Relaxed crystal structures

ScHfNi2H6 (Amm2), relaxed in r2SCAN:
{"group": "Amm2", "cell": {"a": 4.311, "b": 3.415, "c": 10.46}, "sites": [["Sc", "2a", 0, 0, 0], ["Hf", "2b", 0.5, 0, 0.2767], ["Ni", "2a", 0, 0, 0.711], ["Ni", "2b", 0.5, 0, 0.5657], ["H", "2a", 0, 0, 0.2105], ["H", "2b", 0.5, 0, 0.0728], ["H", "4c", 0.2541, 0, 0.448], ["H", "4c", 0.2588, 0, 0.8244]]}

ScNi4H4 (I4/m), relaxed in r2SCAN:
{"group": "I4/m", "cell": {"a": 6.202, "c": 3.579}, "sites": [["Sc", "2a", 0, 0, 0], ["Ni", "8h", 0.1938, 0.3917, 0], ["H", "8h", 0.3309, 0.1471, 0]]}

ScNi4H5 (I4/m), relaxed in r2SCAN:
{"group": "I4/m", "cell": {"a": 6.022, "c": 3.899}, "sites": [["Sc", "2a", 0, 0, 0], ["Ni", "8h", 0.2041, 0.3961, 0], ["H", "8h", 0.3316, 0.1311, 0], ["H", "2b", 0, 0, 0.5]]}

ScNi2Pd2H4 (C2/m), relaxed in r2SCAN:
{"group": "I2/m", "cell": {"a": 6.461, "b": 3.797, "c": 6.443, "beta": 88.7}, "sites": [["Sc", "2a", 0, 0, 0], ["Ni", "4i", 0.1931, 0, 0.3875], ["Pd", "4i", 0.6012, 0, 0.205], ["H", "4i", 0.3056, 0, 0.1554], ["H", "4i", 0.9073, 0, 0.3542]]}

ScNi5H4 (C2/m), relaxed in r2SCAN:
{"group": "I2/m", "cell": {"a": 5.455, "b": 3.551, "c": 8.691, "beta": 109.27}, "sites": [["Sc", "2a", 0, 0, 0], ["Ni", "2d", 0.5, 0, 0], ["Ni", "4i", 0.1519, 0, 0.3342], ["Ni", "4i", 0.689, 0, 0.3419], ["H", "4i", 0.3677, 0, 0.2291], ["H", "4i", 0.779, 0, 0.1637]]}

ScNi2Pb (Fm-3m), relaxed in r2SCAN:
{"group": "Fm-3m", "cell": {"a": 6.305}, "sites": [["Sc", "4a", 0, 0, 0], ["Pb", "4b", 0.5, 0.5, 0.5], ["Ni", "8c", 0.25, 0.25, 0.25]]}

Sc2Ni4CdPb (P4/mmm), relaxed in r2SCAN:
{"group": "P4/mmm", "cell": {"a": 4.424, "c": 6.248}, "sites": [["Cd", "1a", 0, 0, 0], ["Pb", "1d", 0.5, 0.5, 0.5], ["Sc", "1c", 0.5, 0.5, 0], ["Sc", "1b", 0, 0, 0.5], ["Ni", "4i", 0, 0.5, 0.2446]]}

Sc2Ni4PbSn (P4/mmm), relaxed in r2SCAN:
{"group": "P4/mmm", "cell": {"a": 4.421, "c": 6.271}, "sites": [["Sn", "1a", 0, 0, 0], ["Pb", "1d", 0.5, 0.5, 0.5], ["Sc", "1c", 0.5, 0.5, 0], ["Sc", "1b", 0, 0, 0.5], ["Ni", "4i", 0, 0.5, 0.2379]]}

ScNi3CuH4 (Cm), relaxed in r2SCAN:
{"group": "Im", "cell": {"a": 6.422, "b": 3.381, "c": 6.735, "beta": 86.04}, "sites": [["Sc", "2a", 0, 0, 0], ["Cu", "2a", 0.1841, 0, 0.3927], ["Ni", "2a", 0.8215, 0, 0.6349], ["Ni", "2a", 0.6083, 0, 0.1761], ["Ni", "2a", 0.3827, 0, 0.8194], ["H", "2a", 0.3428, 0, 0.0687], ["H", "2a", 0.5704, 0, 0.6459], ["H", "2a", 0.8155, 0, 0.3049], ["H", "2a", 0.0746, 0, 0.6819]]}
